Relaxed structures: Fm-3m PtSn2(110) on P42/nmc HfO2(100)

2 cells of PtSn2(110) on 3 of HfO2(100), with [001] along [011]; the film is strained by −2.2% and −4.4% in the plane and +4.2% along its normal. The learned potential PET-MAD placed the film on the substrate, for up to three pairs of terminations. DFT then relaxed up to 6 Å on each side of the interface, with the rest of the substrate held and the rest of the film rigid, and the same atoms of each slab alone.

The interface (33 Hf, 66 O, 12 Pt and 24 Sn atoms), relaxed in r2SCAN+rVV10:
135
Lattice="3.5642 5.1523 0 -7.1284 5.1523 0 0 0 46.08" pbc="T T F"
O -5.347 6.063 6.644
O -1.782 6.063 6.644
O 1.782 6.063 6.644
O -1.783 3.343 6.709
O 1.781 3.343 6.709
O -1.783 8.495 6.709
Hf -0.001 2.046 6.984
Hf -3.565 7.199 6.984
Hf -0.001 7.199 6.984
Hf -5.346 4.676 8.249
Hf -1.782 4.676 8.249
Hf 1.782 4.676 8.249
O 0.001 0.693 8.496
O -3.565 3.313 8.543
O -0.001 3.313 8.543
O -3.563 5.846 8.496
O 0.001 5.846 8.496
O -3.565 8.465 8.543
O -5.348 4.135 10.309
O -1.784 4.135 10.309
O 1.78 4.135 10.309
O -1.782 1.568 10.465
Hf 0.002 2.522 10.475
O -5.346 6.72 10.465
O -1.782 6.72 10.465
Hf -3.562 7.675 10.475
Hf 0.002 7.675 10.475
O 0 1.038 12.149
O -3.564 3.615 12.149
O 0 3.614 12.149
Hf -5.346 5.152 12.149
Hf -1.782 5.152 12.149
Hf 1.782 5.152 12.149
O -3.564 6.191 12.149
O 0 6.191 12.149
O -3.564 8.767 12.149
O -1.782 1.538 13.931
Hf -3.564 2.576 13.931
Hf 0 2.576 13.931
O -5.346 4.114 13.931
O -1.782 4.114 13.931
O 1.782 4.114 13.931
O -5.346 6.69 13.931
O -1.782 6.69 13.931
Hf -3.564 7.728 13.931
O 0 1.038 15.713
O -3.564 3.615 15.713
O 0 3.614 15.713
Hf -5.346 5.152 15.713
Hf -1.782 5.152 15.713
Hf 1.782 5.152 15.713
O -3.564 6.191 15.713
O 0 6.191 15.713
O -3.564 8.767 15.713
O -1.782 1.538 17.495
Hf -3.564 2.576 17.495
Hf 0 2.576 17.495
O -5.346 4.114 17.495
O -1.782 4.114 17.495
O 1.782 4.114 17.495
O -5.346 6.69 17.495
O -1.782 6.69 17.495
Hf -3.564 7.728 17.495
O 0 1.038 19.277
O -3.564 3.615 19.277
O 0 3.614 19.277
Hf -5.346 5.152 19.277
Hf -1.782 5.152 19.277
Hf 1.782 5.152 19.277
O -3.564 6.191 19.277
O 0 6.191 19.277
O -3.564 8.767 19.277
O -1.791 1.559 20.997
Hf -0.006 2.519 20.981
O -5.343 6.719 21.007
O -1.779 6.708 21.037
Hf -3.562 7.712 21.01
Hf -0.001 7.7 21.008
O -5.4 4.144 21.087
O -1.794 4.127 21.081
O 1.853 4.141 21.083
O -3.639 3.51 22.845
O 0.064 3.507 22.797
O -0.023 0.915 22.861
O -3.582 6.059 22.859
O 0.044 6.055 22.891
O -3.554 8.658 22.932
Hf -5.339 4.937 23.035
Hf 1.775 4.913 23.023
Hf -1.776 4.952 23.001
Hf -0.029 2.321 24.43
O -1.761 3.637 24.541
Hf -3.565 7.419 24.499
Hf 0.037 7.468 24.514
O -5.344 6.4 24.625
O -1.795 6.415 24.552
O 1.801 6.287 24.725
O 1.661 3.729 24.75
O -1.686 8.928 24.777
Sn 1.163 4.917 26.645
Sn -4.611 4.582 26.769
Sn -0.713 2.368 27.537
Sn -2.772 7.135 27.543
Pt 0.029 7.334 27.487
Pt -3.538 9.896 27.681
Sn -2.765 3.482 29.747
Sn -0.731 5.996 29.742
Sn -6.157 5.986 29.823
Sn -4.479 8.651 29.821
Pt -0.033 3.395 29.983
Pt -3.465 6.093 29.983
Sn -0.821 2.198 32.222
Sn 0.879 4.719 32.221
Sn -4.385 4.774 32.222
Sn -2.685 7.295 32.221
Pt 0.03 7.322 32.222
Pt -3.534 9.899 32.222
Sn -2.685 3.431 34.599
Pt 0.03 3.458 34.601
Sn -6.249 6.007 34.599
Pt -3.534 6.034 34.601
Sn -0.821 6.062 34.6
Sn -4.385 8.638 34.6
Pt 0.03 7.324 36.886
Pt -3.534 9.9 36.886
Sn -0.832 2.177 36.983
Sn 0.892 4.742 36.981
Sn -4.396 4.753 36.983
Sn -2.672 7.319 36.981
Pt 0.033 3.461 39.156
Pt -3.532 6.037 39.156
Sn -2.7 3.412 39.422
Sn -6.264 5.988 39.422
Sn -0.799 6.086 39.421
Sn -4.364 8.662 39.421

The strained slab of Fm-3m PtSn2(110) alone (12 Pt and 24 Sn atoms), relaxed in r2SCAN+rVV10:
36
Lattice="3.5642 5.1523 0 -7.1284 5.1523 0 0 0 25.6" pbc="T T F"
Sn -0.805 2.207 6.787
Sn 0.867 4.682 6.787
Sn -4.369 4.784 6.787
Sn -2.697 7.258 6.787
Pt 0.032 7.309 7.085
Pt -3.533 9.885 7.085
Sn -2.666 3.44 9.223
Sn -6.23 6.016 9.223
Sn -0.836 6.025 9.222
Sn -4.4 8.601 9.222
Pt 0.031 3.444 9.339
Pt -3.533 6.02 9.339
Sn -0.819 2.184 11.61
Sn 0.881 4.705 11.609
Sn -4.384 4.76 11.61
Sn -2.683 7.281 11.609
Pt 0.032 7.308 11.611
Pt -3.532 9.885 11.611
Sn -2.683 3.416 13.987
Pt 0.032 3.444 13.989
Sn -6.247 5.993 13.987
Pt -3.532 6.02 13.989
Sn -0.819 6.048 13.988
Sn -4.384 8.624 13.988
Pt 0.032 7.31 16.274
Pt -3.532 9.886 16.274
Sn -0.83 2.163 16.371
Sn -4.394 4.739 16.371
Sn 0.894 4.728 16.369
Sn -2.671 7.304 16.369
Pt 0.034 3.447 18.544
Pt -3.53 6.023 18.544
Sn -2.699 3.398 18.81
Sn -6.263 5.974 18.81
Sn -0.798 6.072 18.809
Sn -4.362 8.648 18.809
